Relaxed structures: amorphous As20Ge15Se45Te20

A learned potential made each cell by melting and quenching, and DFT then relaxed it at 0 K.

A cell of the glass, with its volume free (As20Ge15Se45Te20), relaxed in r2SCAN+rVV10:
100
Lattice="14.6248 0 0 0 14.6248 0 0 0 14.6248" pbc="T T T"
Te 4.805 14.459 0.283
Ge 14.366 12.889 0.45
Se 7.483 2.171 0.476
Se 2.084 3.113 0.809
As 9.322 4.939 0.84
Ge 0.008 1.909 0.892
Te 4.143 10.487 1.246
Te 11.223 0.648 1.271
Se 0.072 10.723 1.428
Se 10.389 6.992 1.599
Ge 8.496 8.433 1.775
Se 0.492 14.497 2.025
As 6.507 0.595 2.082
Te 8.022 13.042 2.143
Te 6.49 6.818 2.2
Se 13.106 3.014 2.404
Se 14.02 5.225 2.456
Se 2.986 6.449 2.565
Ge 1.618 4.499 2.691
Se 9.57 3.494 2.84
Se 5.55 3.574 3.095
As 2.852 11.305 3.373
As 1.428 7.986 3.686
Te 9.087 10.164 3.663
As 7.63 3.505 4.298
Te 9.292 14.147 4.312
Se 12.769 8.905 4.493
Te 3.483 0.128 4.554
Se 4.655 12.369 4.573
Te 8.118 6.14 4.7
As 3.237 9.319 4.778
Te 2.217 3.126 4.875
As 4.425 4.582 5.044
As 10.45 8.388 5.104
Se 11.88 5.331 5.483
Se 1.094 6.648 5.653
Se 13.752 2.363 5.893
Ge 13.4 7.121 5.918
Te 14.208 13.223 5.886
Te 7.123 14.381 6.003
Se 1.665 10.262 6.368
Te 6.409 6.943 6.716
As 2.11 14.209 6.761
Se 5.176 3.235 6.892
Te 9.8 2.28 7.13
As 3.247 12.001 7.115
Se 10.049 9.537 7.221
Ge 13.448 0.546 7.395
As 14.59 4.031 7.411
Ge 11.23 4.375 7.603
As 6.896 4.683 7.917
As 8.148 12.867 7.887
As 11.092 0.07 7.989
Se 4.476 0.031 8.233
Se 13.39 7.748 8.188
Se 6.359 11.211 8.2
As 1.724 2.492 8.273
Te 13.388 11.577 8.391
Ge 11.071 7.892 8.631
Se 9.797 5.883 8.743
Se 12.944 3.86 9.134
Se 0.246 0.875 9.315
Se 7.626 14.618 9.464
Se 2.378 11.821 9.614
Se 5.701 5.415 9.892
Se 2.19 3.904 10.158
Ge 3.878 13.636 10.236
As 0.056 12.636 10.365
Ge 6.745 11.119 10.53
Te 11.477 0.159 10.567
Te 4.315 2.667 10.915
Se 0.028 6.584 10.939
Se 11.073 8.613 10.884
Se 9.099 11.339 10.863
Se 13.563 10.699 10.997
Se 5.932 8.962 11.102
Ge 9.124 13.739 11.059
Se 8.271 2.951 11.664
Se 2.999 0.611 11.821
Se 5.417 12.661 11.786
Ge 7.053 4.862 11.853
Ge 12.504 6.959 11.909
Se 11.28 4.9 12.136
Se 8.519 6.579 12.61
Se 1.815 8.902 12.982
Te 0.752 5.397 13.068
Ge 6.967 8.264 13.122
As 6.559 1.028 13.189
Te 4.768 4.981 13.191
Se 13.831 1.735 13.289
Se 8.518 14.172 13.279
Se 1.458 12.723 13.406
As 11.439 2.045 13.669
Se 12.867 8.124 13.951
Se 5.137 7.339 14.42
As 11.679 4.397 14.481
As 0.517 7.567 14.512
Se 8.079 9.857 14.493
Ge 1.933 10.659 14.541
Te 11.827 12.991 14.505

A cell of the glass, with its volume free (As20Ge15Se45Te20), relaxed in r2SCAN+rVV10:
100
Lattice="14.6349 0 0 0 14.6349 0 0 0 14.6349" pbc="T T T"
Ge 1.475 12.519 0.036
Te 0.227 10.242 0.074
Se 10.19 6.363 0.275
Se 11.139 14.531 0.334
Se 12.003 3.34 0.8
Ge 3.115 4.053 1.056
Ge 8.108 12.48 1.078
As 12.899 13.101 1.125
Se 6.023 13.589 1.255
Se 4.713 2.325 1.361
Se 14.103 6.595 1.404
As 6.354 4.122 1.569
Ge 11.98 5.564 1.604
Te 8.648 2.907 1.76
Se 1.729 9.276 1.885
Se 11.922 9.098 2.171
Se 8.022 10.349 2.205
Se 2.388 12.964 2.201
As 9.58 14.13 2.202
Se 4.721 7.931 2.77
Se 2.312 4.841 3.144
Se 0.96 1.136 3.233
Ge 10.169 10.351 3.218
Ge 13.818 14.148 3.233
As 5.644 12.576 3.414
As 13.847 2.759 3.54
Ge 1.588 11.077 3.45
Se 10.909 12.632 3.54
Se 6.299 4.605 3.922
Ge 4.291 5.878 3.921
Se 11.499 5.624 3.962
Se 12.246 1.062 4.215
Ge 11.926 7.958 4.283
Se 4.234 14.302 4.398
Te 14.085 11.915 4.648
Se 7.642 13.357 4.655
Ge 4.469 8.849 4.953
Se 10.073 9.103 5.245
Se 2.936 10.634 5.356
Se 13.973 8.261 5.491
Te 14.547 4.254 5.743
Se 6.615 9.56 5.694
Te 8.373 2.671 6.017
Ge 5.967 14.346 6.005
Te 3.732 6.715 6.296
Te 2.337 3.215 6.544
Se 6.16 1.914 6.957
Te 11.976 2.789 6.95
As 0.198 0.579 7.208
Te 2.172 13.455 7.215
Se 11.113 6.712 7.615
Ge 13.082 8.11 7.732
Se 9.865 1.571 7.793
Te 5.735 10.161 7.987
Se 12.578 10.38 8.15
Te 6.11 12.941 8.181
Se 7.678 5.819 8.414
Se 13.486 13.852 8.638
As 1.748 1.851 8.712
As 12.254 4.833 8.7
Te 2.168 8.618 9.033
As 0.172 6.925 9.083
Se 10.247 13.05 9.142
As 5.845 6.961 9.416
Te 2.499 12.938 9.874
As 12.431 0.857 10.012
Se 0.413 3.439 9.971
Te 9.137 10.907 10.017
Se 10.516 4.097 10.211
Te 4.267 4.973 10.164
As 9.288 6.147 10.216
As 4.828 1.051 10.336
As 6.193 3.142 10.369
Ge 11.648 10.284 10.353
Te 1.066 10.694 10.59
Te 7.226 14.591 10.743
Se 5.383 11.001 11.269
As 11.11 13.776 11.29
As 14.171 7.612 11.419
Se 11.828 8.173 11.43
Te 14.377 1.596 11.622
Se 12.646 11.936 11.773
As 6.415 7.171 11.852
Se 7.895 5.31 12.071
Se 8.308 8.687 12.171
Se 13.541 5.437 12.302
Se 4.016 1.521 12.536
As 5.924 2.998 12.841
As 3.683 10.437 12.916
Ge 6.993 10.496 12.965
Te 7.791 1.184 13.183
Se 3.333 12.802 13.247
Se 8.689 12.107 13.442
Se 2.184 7.146 13.673
Ge 0.438 5.563 14.109
Se 14.459 14.155 14.203
As 9.932 4.026 14.318
Te 4.342 5.921 14.387
Se 1.202 3.352 14.482
Se 5.432 9.87 14.611

A cell of the glass, with its volume free (As20Ge15Se45Te20), relaxed in r2SCAN+rVV10:
100
Lattice="14.6698 0 0 0 14.6698 0 0 0 14.6698" pbc="T T T"
As 13.586 5.543 0.059
Se 1.744 7.487 0.149
Ge 5.656 5.37 0.346
Te 13.241 9.384 0.364
Se 9.368 2.123 0.544
Se 3.702 4.062 0.568
Se 5.218 7.67 0.598
Se 9.078 7.663 0.597
As 2.613 14.534 1.094
Se 0.744 12.991 1.321
Se 13.124 1.821 1.397
Se 7.882 13.95 1.36
Se 6.923 4.428 2.122
Se 6.453 10.209 2.198
Se 4.409 13.285 2.198
Se 10.729 4.783 2.287
Ge 8.644 6.045 2.263
Ge 8.517 9.076 2.438
As 14.091 8.498 2.701
Ge 7.869 12.049 2.726
Se 9.98 10.899 2.772
As 9.713 2.576 2.859
Se 2.663 9.667 2.945
Se 2.234 1.278 3.061
Te 14.227 4.815 3.299
As 11.951 1.678 3.47
Se 11.136 14.102 3.6
Se 11.974 7.993 3.811
Te 13.769 10.881 3.777
Ge 4.25 0.299 3.883
As 1.651 11.607 3.968
Se 6.118 1.669 4.123
Se 8.38 7.42 4.167
As 11.997 5.68 4.323
Se 7.44 12.698 4.981
Ge 2.738 8.782 5.163
As 5.138 11.871 5.257
Se 4.548 7.376 5.626
As 2.771 5.576 5.715
Se 1.032 7.25 5.715
Te 0.13 3.648 5.82
As 10.302 14.164 5.901
Se 3.916 13.877 5.978
Se 9.215 1.6 6.17
Ge 6.833 0.604 6.293
Se 2.264 10.817 6.265
Te 13.921 13.113 6.537
As 12.177 11.141 6.654
As 12.308 0.394 7.099
As 13.461 5.487 7.163
Se 8.119 4.813 7.341
Se 10.569 7.833 7.389
As 7.674 10.191 7.473
Se 5.434 11.072 7.523
Se 5.619 2.628 7.614
Se 13.802 9.695 7.734
Se 11.763 4.032 8.013
Te 2.732 2.506 8.135
Se 2.884 5.106 8.143
Ge 10.08 5.7 8.318
Se 8.579 12.187 8.518
Ge 10.908 11.831 8.753
Ge 12.137 8.637 9.046
Te 0.103 1.823 9.201
Te 0.253 5.986 9.364
Te 7.253 8.504 9.479
Te 4.404 8.568 9.548
Te 11.504 14.296 9.51
As 7.277 4.866 9.628
Ge 5.902 1.741 9.778
Se 5.962 14.032 9.77
Se 1.379 8.899 10.035
Te 14.3 12.549 10.347
Se 12.694 6.821 10.437
Te 2.201 11.237 10.373
Se 11.171 10.225 10.513
Se 7.896 2.719 10.575
Se 9.365 5.758 10.573
As 1.264 14.65 10.65
Te 3.795 2.122 11.292
Se 3.396 5.816 11.716
As 3.962 8.118 12.09
Ge 6.372 14.017 12.108
Te 11.993 2.577 12.257
Se 8.679 14.592 12.347
Se 6.863 5.527 12.981
Te 0.475 0.517 13.104
As 6.299 7.896 13.061
Te 2.659 11.596 13.176
Te 5.997 11.635 13.2
Se 5.164 1.078 13.253
Te 11.392 4.994 13.313
Te 8.647 10.821 13.304
Se 0.405 4.115 13.499
As 14.363 7.57 13.521
As 0.268 12.63 13.592
Ge 2.366 5.433 13.816
Ge 9.192 13.18 14.181
Se 11.525 13.526 14.403
Ge 11.459 1.253 14.478

A cell of the glass, with its volume free (As20Ge15Se45Te20), relaxed in r2SCAN+rVV10:
100
Lattice="14.5973 0 0 0 14.5973 0 0 0 14.5973" pbc="T T T"
As 10.655 12.884 0.117
Se 4.199 3.374 0.465
Ge 9.383 3.834 0.745
Ge 2.654 1.611 0.873
Se 11.319 2.477 0.886
Se 9.975 6.139 0.952
As 1.197 4.765 1.067
Se 2.809 11.313 1.064
Se 13.614 5.8 1.217
Se 12.649 13.574 1.245
Ge 2.022 9.094 1.302
Ge 8.561 9.349 1.327
Se 0.502 2.475 1.5
Se 9.054 13.912 1.586
As 7.83 6.995 1.723
Se 3.826 7.571 1.738
Se 6.83 10.804 2.09
Se 10.377 10.274 2.635
Se 8.264 2.985 2.657
Se 0.263 9.239 2.866
Ge 8.733 11.956 2.958
As 10.37 1.813 3.054
Se 4.889 13.566 3.088
Te 2.972 0.649 3.227
Se 5.317 4.705 3.173
Ge 14.218 6.977 3.207
Ge 3.375 11.735 3.344
Ge 3.695 6.371 3.787
Se 8.025 7.392 4.053
Se 11.717 3.46 4.184
Te 11.93 7.112 4.446
Te 1.343 5.55 4.538
Se 4.417 10.025 4.616
Se 1.57 12.206 4.824
As 6.665 5.557 4.994
Se 8.575 12.819 5.159
Te 0.578 2.158 5.53
Se 12.367 0.002 5.931
Se 4.787 6.828 5.879
Ge 11.322 2.173 6.105
Se 5.03 0.66 6.328
Ge 2.81 10.713 6.264
Se 8.997 1.748 6.383
Te 9.962 10.982 6.402
As 5.426 12.886 6.669
Se 1.51 8.796 6.93
Te 2.64 3.227 7.006
Te 12.196 8.213 6.982
As 14.367 0.342 7.226
Se 9.244 5.749 7.152
Te 6.692 9.243 7.516
Se 12.276 3.454 7.825
Se 6.198 3.826 7.816
Ge 8.561 3.587 7.887
Se 3.6 12.061 8.037
As 0.784 4.69 8.221
As 10.597 12.741 8.281
As 5.898 1.514 8.418
Se 12.941 12.155 8.518
Se 7.093 13.187 8.473
As 11.12 6.369 8.581
As 13.089 1.569 9.033
Ge 1.783 8.307 9.272
Te 5.407 7.641 9.368
Se 2.265 5.955 9.629
Te 10.285 8.645 9.722
Te 6.89 10.988 9.682
As 3.97 2.26 9.767
Se 2.961 0.079 9.914
Se 9.249 2.484 9.868
Te 0.31 3.037 10.221
Se 3.654 9.285 10.32
Se 14.302 8.787 10.442
As 10.162 11.599 10.487
As 12.666 11.775 10.859
Se 8.091 5.991 10.951
Te 13.154 6.089 11.348
Se 9.076 13.776 11.415
Te 1.573 12.009 11.564
Se 5.612 1.829 11.65
Ge 9.281 4.059 11.665
Ge 4.132 0.009 12.021
Te 13.009 14.187 12.07
Te 11.239 7.898 12.255
Te 11.736 3.914 12.499
Te 4.46 6.115 12.455
Ge 0.511 9.928 12.483
Se 5.43 12.652 12.577
As 3.344 3.715 12.847
As 10.598 0.235 13.078
As 6.985 6.255 13.102
Te 6.35 8.837 13.143
Se 1.156 4.716 13.264
As 7.467 13.486 13.313
Se 2.192 0.533 13.414
Te 8.865 9.911 13.385
Se 8.037 3.134 13.509
Se 1.624 8.233 13.713
Se 13.245 10.651 13.854
As 14.25 12.823 14.135

A cell of the glass, with its volume free (As20Ge15Se45Te20), relaxed in r2SCAN+rVV10:
100
Lattice="14.5125 0 0 0 14.5125 0 0 0 14.5125" pbc="T T T"
Ge 13.187 2.2 0.385
Se 7.031 2.381 0.55
Se 3.364 11.169 0.608
Se 3.798 4.622 0.869
Se 10.651 8.109 1.027
Se 14.313 12.056 1.058
Se 11.428 3.617 1.166
Se 10.349 11.719 1.286
Te 1.565 8.38 1.409
Se 7.011 7.001 1.607
Se 0.503 6.095 1.698
Se 7.626 13.736 1.744
Ge 5.195 3.026 1.949
Se 0.287 1.462 2.02
Se 4.307 0.827 2.214
Ge 12.401 11.244 2.306
Se 12.377 8.823 2.545
As 9.994 13.815 2.456
As 2.275 4.785 2.751
As 9.061 7.631 2.784
Ge 0.057 13.736 2.758
Te 9.307 5.01 3.393
As 11.801 4.187 3.472
Se 7.188 10.356 3.455
Se 3.509 6.549 3.83
As 7.031 12.777 3.848
Te 0.747 9.489 3.861
Se 2.126 13.306 3.933
As 3.092 1.016 4.275
Te 12.591 12.977 4.29
Te 5.721 3.919 4.364
Se 11.033 2.088 4.471
Se 9.302 13.14 4.679
Se 4.05 10.467 5.003
Te 6.951 1.562 5.086
Ge 1.754 7.402 5.199
Se 0.13 5.697 5.547
Ge 6.273 9.818 5.572
Se 11.244 7.234 5.727
As 4.899 0.16 5.878
Se 6.577 7.511 5.983
Te 14.282 1.448 6.516
Te 11.755 2.634 6.844
Te 3.232 3.823 6.839
Te 0.413 11.278 6.85
As 13.33 7.212 6.936
Ge 2.806 10.224 7.019
Te 8.645 4.358 7.096
Se 7.332 11.17 7.229
Se 2.617 7.871 7.379
Te 11.374 10.908 7.5
Ge 10.295 6.318 7.716
Ge 4.338 1.63 7.772
Te 11.548 13.699 7.792
Ge 7.056 7.298 8.359
Se 2.539 0.216 8.625
As 1.374 4.218 8.594
Se 12.415 5.858 8.749
As 13.561 9.969 8.689
Se 3.663 11.518 8.796
Te 9.046 14.257 8.838
Ge 0.822 1.849 8.902
Se 9.251 8.061 8.908
Te 6.684 4.772 9.012
Ge 5.865 10.735 9.041
Se 5.966 1.765 9.425
Se 5.614 8.526 9.814
Se 1.673 9.059 10.448
As 0.602 6.867 10.529
Se 13.941 1.161 10.647
Se 13.539 11.541 10.63
Se 6.612 12.331 10.616
Te 10.111 2.579 10.743
Te 2.572 5.157 10.699
Se 9.608 11.12 10.872
Ge 4.057 0.019 10.971
As 10.22 13.455 11.04
Se 11.808 8.373 11.555
Se 2.176 12.938 11.93
Se 3.062 2.086 11.988
Te 10.939 4.829 12.058
As 11.569 10.661 12.058
As 0.575 10.291 12.152
Se 8.215 7.271 12.411
As 0.933 1.261 12.632
Ge 5.759 11.605 12.742
Se 8.734 14.114 12.82
Se 0.347 6.702 12.892
As 3.704 10.188 12.946
Te 6.889 3.867 13.006
As 10.025 1.593 13.206
As 13.504 8.586 13.3
Se 0.153 3.401 13.505
Se 4.529 8.013 13.501
Se 5.271 13.812 13.576
As 8.879 5.392 13.727
Se 12.111 0.395 13.762
Ge 6.839 8.259 14.082
As 2.916 13.373 14.148
Te 7.577 10.692 14.315

A cell of the glass, with its volume free (As20Ge15Se45Te20), relaxed in r2SCAN+rVV10:
100
Lattice="14.6513 0 0 0 14.6513 0 0 0 14.6513" pbc="T T T"
Ge 14.055 0.609 0.191
Se 1.778 8.028 0.233
Se 11.515 7.893 0.323
Se 8.687 1.068 0.461
Se 4.193 5.483 1.037
Ge 8.163 11.147 1.079
Se 0.461 4.848 1.231
Se 7.859 8.792 1.167
Se 12.221 1.717 1.27
Se 1.325 0.638 1.599
Te 10.021 4.537 1.688
As 4.412 11.51 1.667
Te 0.613 11.238 1.834
As 2.227 6.422 2.045
Ge 10.121 8.894 1.985
Se 10.286 11.294 2.112
Te 6.666 2.973 2.387
Se 6.603 12.286 2.437
Te 12.033 5.995 2.907
Ge 5.103 4.89 3.143
Te 4.214 9.3 3.143
Ge 0.877 13.485 3.132
Se 6.693 6.619 3.502
Ge 1.728 9.78 3.7
As 8.62 3.979 3.818
Se 10.404 7.661 3.997
Se 0.25 7.92 3.975
Te 14.181 2.11 4.356
Se 12.61 10.969 4.403
Se 2.917 13.573 4.436
Te 13.382 14.045 4.445
Te 9.674 1.647 4.527
Te 3.071 4.376 4.638
Se 7.644 9.429 5.114
Se 6.047 1.515 5.667
As 13.943 9.341 5.732
As 6.722 7.296 5.882
As 4.284 7.766 5.856
Se 1.363 10.578 5.919
Se 7.841 12.747 6.092
As 11.155 11.134 6.387
As 10.102 13.451 6.384
Te 12.699 2.554 6.64
As 8.206 1.759 6.726
As 2.557 1.707 6.795
Se 11.303 5.516 6.791
Te 1.989 13.799 6.785
Se 7.711 4.112 7
Te 4.155 5.482 7.15
As 7.555 10.605 7.216
Te 10.848 8.028 7.331
Se 5.192 11.101 7.434
As 0.067 3.928 7.692
Te 4.89 1.855 7.95
As 4.114 8.978 7.999
Te 13.081 11.68 8.044
As 9.496 5.028 8.32
Se 1.394 2.259 8.823
Te 10.274 14.026 8.945
Se 14.634 8.215 9.032
Se 10.376 2.903 9.143
Te 5.865 7.374 9.06
Se 1.979 11.485 9.424
Se 13.569 4.481 9.721
Te 10.953 11.412 9.768
Te 11.407 8.192 10.036
Se 8.822 8.329 10.305
Ge 0.23 6.286 10.458
Se 14.463 13.812 10.487
Ge 1.158 9.548 10.633
As 2.676 6.042 10.673
Se 3.859 0.257 10.763
Se 5.509 11.571 10.87
Ge 3.333 12.587 11.066
Ge 9.222 3.046 11.224
Se 8.121 0.882 11.264
As 13.141 0.984 11.322
Se 7.577 4.796 11.262
Se 3.03 8.323 11.434
Se 14.156 10.181 12.234
Ge 0.037 12.481 12.448
Se 13.675 6.62 12.5
As 11.588 14.145 12.583
Se 2.472 4.809 12.71
As 8.412 8.538 12.661
Se 10.932 3.384 12.83
Se 0.019 1.923 12.955
As 3.6 0.786 13.129
Ge 6.028 11.896 13.126
Se 10.699 9.275 13.208
Se 2.341 12.423 13.235
Ge 7.064 1.138 13.369
Se 5.192 2.647 13.358
Te 8.077 5.988 13.445
Se 8.346 12.013 13.485
Ge 0.85 6.096 13.908
Ge 10.821 1.339 14.043
As 13.098 13.096 14.217
Se 5.444 14.082 14.16
Se 4.967 10.204 14.38
